Relaxed structures from a DFT study of an adatom of Al on free-standing monolayer 1T-ZrS2

They can include metastable forms and reference structures, such as a clean host or a free molecule. Learned potentials proposed many of the starting structures, and made any amorphous part.

A slab (AlS72Zr36, charge +2, net moment 1 μB), relaxed in rev-vdW-DF2:
109
Lattice="21.9866 0 0 -10.9933 19.041 0 0 0 19" pbc="T T F"
S 10.993 16.926 7.446
S 1.9 1.081 7.532
S 20.086 1.08 7.533
S 9.176 13.682 7.531
S 12.811 13.683 7.532
S -7.275 16.974 7.531
S 7.276 16.974 7.532
S 0 4.236 7.591
S -1.847 7.399 7.616
S 1.847 7.399 7.616
S 7.353 10.538 7.647
S 14.633 10.539 7.648
S -3.676 10.568 7.615
S 0 10.578 7.61
S 3.676 10.568 7.615
S 5.492 13.75 7.589
S -5.493 13.75 7.59
S -1.829 13.768 7.616
S 1.829 13.768 7.616
S 3.641 16.967 7.65
S 5.557 1.092 7.657
S 9.169 1.083 7.737
S 12.818 1.083 7.737
S 16.431 1.092 7.658
S 3.712 4.23 7.65
S 7.354 4.225 7.736
S 14.632 4.225 7.736
S 18.275 4.23 7.65
S 5.529 7.385 7.67
S 9.179 7.385 7.735
S 12.808 7.386 7.734
S 16.458 7.386 7.669
S 10.993 10.511 7.655
S -3.642 16.967 7.651
S 0 16.963 7.671
S 10.993 4.231 7.775
Zr 0.001 0.071 8.781
Zr -9.098 15.833 8.781
Zr 9.099 15.832 8.78
Zr 3.77 0.06 9
Zr 18.218 0.06 9.002
Zr -1.837 3.208 9.043
Zr 1.838 3.208 9.043
Zr 0 6.361 9.048
Zr 10.993 12.573 9
Zr -7.301 12.672 9.041
Zr -3.652 12.686 9.047
Zr 3.651 12.687 9.046
Zr 7.301 12.671 9.04
Zr -5.463 15.854 9.042
Zr 5.463 15.854 9.041
Zr -3.662 6.36 9.087
Zr 3.662 6.36 9.087
Zr -5.484 9.516 9.085
Zr -1.828 9.523 9.062
Zr 1.828 9.523 9.062
Zr 5.484 9.515 9.085
Zr 0 12.689 9.063
Zr -1.822 15.859 9.088
Zr 1.821 15.859 9.087
Zr 10.993 0.004 9.176
Zr 5.514 3.212 9.179
Zr 9.168 3.178 9.231
Zr 12.819 3.178 9.231
Zr 16.473 3.212 9.178
Zr 7.333 6.345 9.173
Zr 10.993 6.339 9.229
Zr 14.654 6.344 9.173
Zr 9.136 9.486 9.176
Zr 12.85 9.486 9.176
Zr -3.622 19.037 9.18
Zr 3.622 19.037 9.179
S 0 2.033 10.415
S -7.4 14.851 10.414
S 7.4 14.851 10.413
S 10.993 14.897 10.429
S -9.236 17.94 10.43
S 9.237 17.939 10.43
S 3.624 2.076 10.521
S 18.363 2.077 10.521
S -1.815 5.271 10.515
S 1.814 5.271 10.515
S -3.652 8.471 10.534
S 0 8.458 10.511
S 3.651 8.471 10.534
S -1.837 11.639 10.511
S 1.837 11.639 10.511
S -5.504 11.661 10.514
S 5.504 11.661 10.513
S 9.174 11.691 10.519
S 12.812 11.691 10.519
S -3.69 14.803 10.515
S 0 14.794 10.535
S 3.689 14.803 10.514
S -5.551 17.967 10.521
S 5.551 17.966 10.521
S 7.304 2.101 10.636
S 14.683 2.101 10.635
S 5.463 5.304 10.604
S 16.523 5.304 10.603
S 7.3 8.485 10.602
S 10.993 8.492 10.633
S 14.687 8.485 10.602
S -1.837 17.947 10.605
S 1.837 17.947 10.604
S 10.994 2.094 10.665
S 9.143 5.301 10.664
S 12.845 5.301 10.663
Al 10.993 16.924 11.554

A slab (AlS72Zr36, charge +1), relaxed in rev-vdW-DF2:
109
Lattice="21.9866 0 0 -10.9933 19.041 0 0 0 19" pbc="T T F"
S 20.156 1.059 7.217
S 1.879 1.088 7.294
S 16.444 1.088 7.291
S 0.049 4.257 7.296
S 18.274 4.258 7.294
S -1.832 7.414 7.349
S -7.321 16.921 7.346
S 3.656 16.921 7.343
S 7.332 16.871 7.291
S 10.991 16.871 7.293
S 5.514 1.081 7.383
S 9.161 1.077 7.402
S 12.807 1.081 7.381
S 3.685 4.243 7.394
S 7.332 4.245 7.435
S 10.989 4.245 7.435
S 14.637 4.244 7.392
S 1.86 7.408 7.385
S 5.509 7.401 7.436
S 12.812 7.401 7.437
S 16.461 7.409 7.386
S -3.674 10.576 7.377
S 0.009 10.576 7.376
S 3.681 10.567 7.403
S 7.339 10.567 7.435
S 10.984 10.568 7.436
S 14.641 10.568 7.405
S -5.503 13.744 7.375
S 1.838 13.744 7.373
S 5.508 13.724 7.381
S 9.162 13.727 7.391
S 12.814 13.724 7.384
S -1.833 13.751 7.373
S -3.662 16.934 7.374
S -0.004 16.934 7.373
S 9.161 7.404 7.458
Zr -1.833 3.209 8.607
Zr -10.963 19.022 8.607
Zr 7.298 19.024 8.604
Zr 1.869 3.195 8.79
Zr 16.453 3.194 8.788
Zr -3.665 6.363 8.793
Zr 0.001 6.363 8.794
Zr -5.497 9.525 8.841
Zr -1.832 9.528 8.816
Zr 1.832 9.525 8.839
Zr -7.325 12.691 8.839
Zr -3.663 12.694 8.825
Zr -0.002 12.694 8.824
Zr 3.66 12.692 8.836
Zr 9.161 15.824 8.786
Zr -9.147 15.858 8.79
Zr -5.489 15.863 8.813
Zr -1.832 15.866 8.823
Zr 1.825 15.863 8.811
Zr 5.483 15.86 8.787
Zr -7.315 19.034 8.791
Zr -3.661 19.038 8.838
Zr -0.005 19.039 8.837
Zr 3.65 19.034 8.787
Zr 5.511 3.172 8.875
Zr 9.161 3.175 8.88
Zr 12.811 3.172 8.873
Zr 7.332 6.348 8.91
Zr 10.99 6.348 8.911
Zr 3.67 6.36 8.876
Zr 14.652 6.36 8.876
Zr 5.498 9.519 8.88
Zr 9.161 9.517 8.91
Zr 12.824 9.519 8.882
Zr 7.32 12.682 8.873
Zr 11.002 12.681 8.875
S -0.068 2.077 10.183
S 18.389 2.076 10.182
S -1.833 5.223 10.194
S -9.217 18.015 10.191
S 5.553 18.015 10.188
S 9.16 18.061 10.18
S 3.627 2.1 10.269
S 7.322 2.099 10.319
S 11 2.099 10.318
S 14.695 2.1 10.266
S 1.801 5.264 10.27
S 5.48 5.279 10.335
S 12.842 5.278 10.335
S 16.521 5.263 10.269
S -3.653 8.443 10.27
S -0.011 8.444 10.27
S 3.647 8.465 10.32
S 14.675 8.464 10.321
S -5.491 11.64 10.289
S -1.832 11.632 10.275
S 1.827 11.64 10.286
S 5.486 11.65 10.317
S 9.16 11.656 10.334
S 12.836 11.65 10.32
S -7.34 14.829 10.268
S -3.669 14.812 10.274
S 0.005 14.812 10.273
S 3.676 14.829 10.264
S 7.335 14.849 10.265
S 10.987 14.85 10.267
S -5.519 17.983 10.267
S -1.832 17.976 10.286
S 1.855 17.983 10.265
S 9.161 5.277 10.353
S 7.318 8.468 10.353
S 11.002 8.468 10.354
Al 20.149 1.058 11.783

A slab (AlS72Zr36, net moment 1 μB), relaxed in rev-vdW-DF2:
109
Lattice="21.9866 0 0 -10.9933 19.041 0 0 0 19" pbc="T T F"
S 20.156 1.057 7.237
S 1.875 1.082 7.299
S 16.448 1.083 7.299
S 0.044 4.255 7.296
S 18.28 4.256 7.298
S 7.33 16.875 7.3
S 10.994 16.875 7.301
S 5.513 1.077 7.39
S 9.161 1.073 7.405
S 12.81 1.077 7.39
S 3.686 4.243 7.386
S 7.333 4.241 7.427
S 10.991 4.242 7.429
S 14.637 4.244 7.388
S -1.831 7.412 7.355
S 1.858 7.408 7.389
S 5.508 7.401 7.426
S 9.162 7.404 7.449
S 12.816 7.402 7.43
S 16.465 7.409 7.391
S -3.671 10.577 7.383
S 0.008 10.577 7.384
S 3.678 10.57 7.402
S 7.338 10.57 7.427
S 10.987 10.57 7.428
S 14.645 10.571 7.407
S -5.501 13.746 7.385
S 1.837 13.745 7.383
S 5.507 13.728 7.39
S 9.162 13.728 7.389
S 12.817 13.728 7.392
S -1.832 13.751 7.387
S -7.322 16.921 7.357
S -3.661 16.932 7.384
S -0.003 16.932 7.382
S 3.659 16.921 7.355
Zr -1.832 3.207 8.628
Zr -10.964 19.023 8.632
Zr 7.3 19.024 8.629
Zr 1.868 3.194 8.786
Zr 16.452 3.195 8.786
Zr -3.665 6.359 8.802
Zr 0.001 6.359 8.802
Zr -5.496 9.524 8.847
Zr -1.832 9.525 8.827
Zr 1.833 9.524 8.846
Zr -7.325 12.692 8.848
Zr -3.663 12.694 8.839
Zr 0 12.694 8.838
Zr 3.661 12.692 8.846
Zr 9.161 15.826 8.79
Zr -9.15 15.86 8.805
Zr -5.492 15.865 8.829
Zr -1.832 15.866 8.839
Zr 1.828 15.864 8.827
Zr 5.487 15.86 8.803
Zr -7.318 19.036 8.804
Zr -3.661 19.039 8.847
Zr -0.003 19.038 8.846
Zr 3.654 19.035 8.802
Zr 5.51 3.171 8.873
Zr 9.161 3.175 8.879
Zr 12.812 3.171 8.876
Zr 7.331 6.348 8.9
Zr 10.991 6.348 8.902
Zr 3.67 6.359 8.872
Zr 14.653 6.36 8.876
Zr 5.498 9.519 8.877
Zr 9.161 9.518 8.901
Zr 12.824 9.52 8.88
Zr 7.321 12.683 8.873
Zr 11.002 12.684 8.875
S -0.062 2.08 10.201
S 18.387 2.078 10.2
S -1.832 5.23 10.207
S -9.212 18.013 10.211
S 5.548 18.012 10.209
S 9.161 18.057 10.204
S 3.629 2.105 10.277
S 7.322 2.103 10.325
S 10.999 2.102 10.326
S 14.694 2.104 10.277
S 1.806 5.265 10.275
S 5.48 5.281 10.329
S 12.84 5.28 10.333
S 16.518 5.263 10.277
S -3.655 8.443 10.282
S -0.008 8.444 10.283
S 3.65 8.464 10.323
S 7.32 8.468 10.35
S 14.672 8.464 10.327
S -5.493 11.638 10.299
S -1.832 11.631 10.291
S 1.829 11.638 10.297
S 5.488 11.648 10.324
S 12.833 11.648 10.326
S 9.16 11.654 10.331
S -7.34 14.826 10.284
S -3.669 14.812 10.292
S 0.005 14.812 10.29
S 3.676 14.826 10.283
S 7.336 14.845 10.278
S 10.985 14.845 10.28
S -5.517 17.985 10.284
S -1.832 17.979 10.298
S 1.853 17.985 10.281
S 9.16 5.28 10.35
S 11.001 8.467 10.35
Al 20.154 1.061 11.763
